Relaxed surfaces of RbIrPt2Se6 (P63/mcm)

Miller indices refer to the conventional cell with roughly a = 6.4 Å, c = 16.0 Å. A slab's termination, or an adsorbate's site, needn't be the most stable one. Unless it was free, the lattice is the bulk crystal's, which may come from another functional.

A (21-33) slab (12 Ir, 24 Pt, 12 Rb and 72 Se atoms), relaxed in r2SCAN+rVV10 with the first 52 atoms held:
120
Lattice="17.0282 0 0 1.2163 17.1793 0 0 0 29.2873" pbc="T T F"
Rb 9.73 0.613 12.181
Se 16.218 12.102 12.194
Pt 2.433 4.844 12.344
Se 11.758 3.383 12.521
Se 6.893 14.765 12.493
Ir 4.865 13.304 12.671
Se 13.784 6.046 12.82
Se 2.837 11.843 12.848
Pt 6.081 4.585 12.997
Se 10.541 14.506 13.148
Se 15.406 3.124 13.175
Rb 15.812 8.816 13.161
Pt 8.514 13.046 13.324
Se 17.434 5.788 13.474
Se 6.488 11.585 13.502
Ir 9.73 4.327 13.65
Se 2.026 2.866 13.827
Se 14.189 14.249 13.799
Pt 12.163 12.787 13.977
Se 4.055 5.53 14.125
Rb 4.865 17.018 14.14
Se 10.136 11.327 14.153
Pt 13.379 4.069 14.303
Se 5.677 2.608 14.48
Se 17.84 13.99 14.452
Ir 15.812 12.529 14.63
Se 7.702 5.271 14.779
Se 13.784 11.068 14.807
Pt 17.028 3.81 14.956
Se 9.325 2.349 15.134
Rb 9.73 8.041 15.119
Se 4.46 13.731 15.106
Pt 2.433 12.271 15.283
Se 11.353 5.013 15.433
Se 17.434 10.81 15.46
Ir 3.649 3.552 15.609
Se 12.973 2.091 15.786
Se 8.108 13.474 15.758
Pt 6.081 12.012 15.936
Se 15.001 4.755 16.084
Se 4.055 10.552 16.112
Rb 15.812 16.243 16.099
Pt 7.298 3.294 16.262
Se 16.624 1.833 16.439
Se 11.758 13.215 16.411
Ir 9.73 11.754 16.589
Se 1.621 4.496 16.738
Se 7.702 10.293 16.766
Pt 10.947 3.035 16.915
Se 3.243 1.574 17.093
Rb 3.649 7.265 17.078
Se 15.406 12.956 17.065
Se 3.235 5.273 8.038
Rb 5.021 2.33 8.194
Se 6.913 5.037 8.653
Pt 1.297 6.14 9.269
Se 10.526 4.63 9.372
Ir 4.887 5.774 9.788
Se 9.287 15.743 9.901
Se 14.134 4.392 9.98
Se 16.31 7.063 10.191
Se 5.344 12.965 10.215
Pt 7.383 14.231 10.198
Pt 8.538 5.543 10.422
Rb 14.033 1.019 10.624
Se 0.77 4.171 10.58
Se 12.994 15.541 10.559
Ir 10.966 14.183 10.843
Se 2.948 6.827 10.892
Se 9.074 12.638 10.888
Rb 4.97 9.714 11.03
Pt 12.162 5.278 11.075
Se 4.472 3.931 11.233
Se 16.662 15.202 11.172
Pt 14.621 13.899 11.441
Se 6.528 6.59 11.51
Se 12.604 12.417 11.505
Ir 15.824 5.093 11.668
Se 8.124 3.662 11.911
Se 3.188 14.989 11.922
Pt 1.224 13.586 12.098
Se 10.162 6.351 12.157
Pt 13.371 11.489 17.23
Se 5.262 4.236 17.339
Se 11.339 10.067 17.364
Ir 14.588 2.776 17.595
Se 2.036 12.687 17.747
Se 6.856 1.305 17.761
Pt 17.011 11.235 17.907
Se 8.911 3.964 18.021
Se 14.971 9.793 18.07
Pt 1.227 2.601 18.184
Rb 9.596 15.394 18.322
Se 10.43 1.053 18.366
Se 5.658 12.383 18.411
Ir 3.639 10.908 18.541
Se 12.605 3.697 18.684
Pt 4.856 2.372 18.846
Se 1.606 9.557 18.803
Se 14.086 0.793 19.055
Pt 7.284 10.622 19.109
Se 9.29 12.138 19.08
Se 16.276 3.39 19.314
Se 5.331 9.207 19.267
Rb 14.883 6.481 19.351
Ir 8.501 2.132 19.475
Pt 10.931 10.341 19.746
Se 12.895 11.875 19.687
Se 2.863 3.277 19.878
Se 8.92 8.954 19.906
Pt 12.077 1.726 19.997
Se 16.422 11.724 20.317
Ir 14.542 10.137 20.377
Se 6.496 2.913 20.598
Se 12.558 8.724 20.583
Se 3.254 11.283 20.979
Rb 8.496 5.738 21.076
Pt 1.143 10.224 21.066
Se 10.151 2.606 21.223
Se 16.23 8.776 21.503

A (21-31) slab (10 Ir, 20 Pt, 10 Rb and 60 Se atoms), relaxed in r2SCAN+rVV10 with the first 41 atoms held:
100
Lattice="17.0282 0 0 6.0815 16.1128 0 0 0 28.0848" pbc="T T F"
Pt 12.163 15.103 11.949
Se 11.758 0.272 12.118
Se 8.108 5.718 12.127
Rb 15.812 11.052 12.123
Pt 19.461 7.001 12.297
Se 13.784 8.283 12.466
Se 10.136 13.729 12.475
Ir 15.812 15.011 12.645
Se 15.406 0.18 12.815
Se 11.758 5.626 12.824
Pt 6.081 6.909 12.993
Rb 9.73 2.858 13.167
Se 17.434 8.191 13.163
Se 13.784 13.637 13.172
Pt 19.461 14.919 13.341
Se 2.026 0.089 13.51
Se 15.406 5.534 13.521
Ir 9.73 6.817 13.689
Se 4.055 8.099 13.858
Se 17.434 13.545 13.869
Pt 6.081 14.827 14.037
Se 19.055 5.443 14.216
Rb 9.73 10.776 14.212
Se 11.758 16.11 14.206
Pt 13.379 6.725 14.386
Se 7.702 8.007 14.555
Se 21.083 13.453 14.564
Ir 9.73 14.736 14.734
Se 5.677 5.351 14.912
Se 15.406 16.018 14.904
Pt 17.028 6.633 15.082
Rb 3.649 2.582 15.256
Se 11.353 7.915 15.251
Se 7.702 13.361 15.261
Pt 13.379 14.644 15.43
Se 9.325 5.259 15.61
Se 19.055 15.926 15.598
Ir 3.649 6.541 15.778
Se 15.001 7.824 15.946
Se 11.353 13.27 15.958
Pt 17.028 14.552 16.126
Se 3.251 6.366 8.021
Se 6.905 6.248 8.67
Rb 4.945 3.388 8.994
Pt 18.352 7.51 8.998
Se 14.199 0.397 9.27
Se 10.541 6.107 9.419
Ir 4.902 7.255 9.597
Se 16.339 8.641 9.677
Rb 5.042 11.354 9.853
Se 0.831 0.464 9.994
Pt 18.35 15.228 10.028
Se 14.134 6.042 10.084
Pt 8.543 7.196 10.243
Se 19.994 8.58 10.408
Se 16.322 14.002 10.411
Se 4.493 0.294 10.615
Se 17.802 5.918 10.748
Ir 21.941 15.371 10.657
Rb 15.659 3.086 10.807
Pt 12.158 7.113 10.954
Se 6.542 8.481 11.052
Se 20.016 13.873 11.123
Pt 8.543 15.266 11.289
Se 8.048 0.32 11.482
Se 4.465 5.841 11.456
Ir 15.817 7.085 11.577
Se 10.156 8.41 11.727
Se 6.551 13.84 11.763
Se 12.929 5.155 16.317
Se 22.677 15.849 16.318
Pt 7.312 6.514 16.422
Rb 20.939 10.486 16.458
Se 18.692 7.695 16.644
Se 14.991 13.209 16.649
Ir 20.672 14.435 16.845
Se 16.491 5.047 16.947
Se 9.301 15.775 17.031
Pt 10.927 6.43 17.138
Se 5.324 7.553 17.307
Se 18.677 13.107 17.358
Pt 7.301 14.324 17.45
Rb 14.436 2.279 17.657
Se 3.124 4.961 17.662
Se 12.924 15.678 17.703
Ir 14.56 6.368 17.785
Se 8.924 7.504 17.966
Se 5.325 13.083 18.057
Pt 10.926 14.224 18.147
Pt 18.136 6.073 18.375
Se 16.495 15.598 18.355
Se 8.922 12.942 18.643
Se 12.554 7.311 18.75
Ir 14.554 14.129 18.787
Rb 14.519 10.16 18.868
Se 20.179 15.394 19.122
Se 16.209 7.127 19.42
Se 12.55 12.927 19.434
Pt 18.119 14.192 19.459
Se 16.184 12.921 20.166

A (21-30) slab (10 Ir, 20 Pt, 10 Rb and 60 Se atoms), relaxed in r2SCAN+rVV10 with the first 32 atoms held:
100
Lattice="15.9745 0 0 0 17.0282 0 0 0 27.137" pbc="T T F"
Se 9.281 3.244 12.164
Se 14.681 3.244 12.164
Se 1.293 8.92 12.163
Se 6.694 8.92 12.163
Pt 0 14.596 12.164
Pt 7.987 14.596 12.164
Se 1.293 5.27 12.866
Se 6.694 5.27 12.866
Pt 0 10.947 12.866
Pt 7.987 10.947 12.866
Se 9.281 16.622 12.867
Se 14.681 16.622 12.867
Se 1.293 1.622 13.569
Se 6.694 1.622 13.569
Ir 0 7.298 13.568
Rb 3.994 7.298 13.568
Ir 7.987 7.298 13.568
Rb 11.981 7.298 13.568
Se 9.281 12.974 13.568
Se 14.681 12.974 13.568
Pt 0 3.649 14.271
Pt 7.987 3.649 14.271
Se 9.281 9.326 14.271
Se 14.681 9.326 14.271
Se 1.293 15.002 14.27
Se 6.694 15.002 14.27
Pt 0 0 14.973
Pt 7.987 0 14.973
Se 9.281 5.675 14.974
Se 14.681 5.675 14.974
Se 1.293 11.351 14.973
Se 6.694 11.351 14.973
Se 1.056 13.743 7.932
Se 6.932 13.743 7.932
Se 1.131 10.115 8.629
Se 6.856 10.115 8.629
Pt 8.086 15.694 8.813
Pt 15.876 15.694 8.813
Rb 3.994 12.072 8.901
Rb 11.981 11.973 9.105
Se 9.22 0.725 9.313
Se 14.742 0.725 9.313
Se 1.238 6.494 9.42
Se 6.75 6.494 9.42
Ir 0.043 12.113 9.447
Ir 7.944 12.113 9.447
Se 1.209 2.9 10.06
Se 6.778 2.9 10.06
Pt 0.048 8.484 10.106
Pt 7.939 8.484 10.106
Se 9.327 14.072 10.099
Se 14.635 14.072 10.099
Pt 0.055 4.874 10.817
Pt 7.932 4.874 10.817
Se 9.32 10.479 10.761
Se 14.642 10.479 10.761
Se 1.264 16.252 10.754
Se 6.724 16.252 10.754
Rb 11.981 1.187 11.238
Rb 3.994 1.49 11.32
Ir 0.013 1.215 11.438
Ir 7.974 1.215 11.438
Se 9.316 6.868 11.434
Se 14.645 6.868 11.434
Se 1.252 12.557 11.451
Se 6.735 12.557 11.451
Se 9.24 2.039 15.686
Se 14.722 2.039 15.686
Se 1.329 7.727 15.702
Se 6.658 7.727 15.702
Ir 8.001 13.38 15.699
Ir 15.961 13.38 15.699
Rb 11.981 13.105 15.817
Rb 3.994 13.409 15.899
Pt 8.042 9.722 16.32
Pt 15.919 9.722 16.32
Se 1.333 4.117 16.376
Se 6.654 4.117 16.376
Se 9.251 15.372 16.383
Se 14.711 15.372 16.383
Se 1.34 0.524 17.038
Se 6.648 0.524 17.038
Pt 8.036 6.112 17.031
Pt 15.926 6.112 17.031
Se 9.196 11.696 17.077
Se 14.765 11.696 17.077
Ir 8.031 2.483 17.69
Ir 15.931 2.483 17.69
Se 9.225 8.102 17.716
Se 14.737 8.102 17.716
Se 1.232 13.871 17.824
Se 6.755 13.871 17.824
Rb 3.994 2.623 18.032
Rb 11.981 2.524 18.236
Pt 0.099 15.93 18.324
Pt 7.888 15.93 18.324
Se 9.119 4.48 18.508
Se 14.843 4.48 18.508
Se 9.043 0.852 19.205
Se 14.919 0.852 19.205
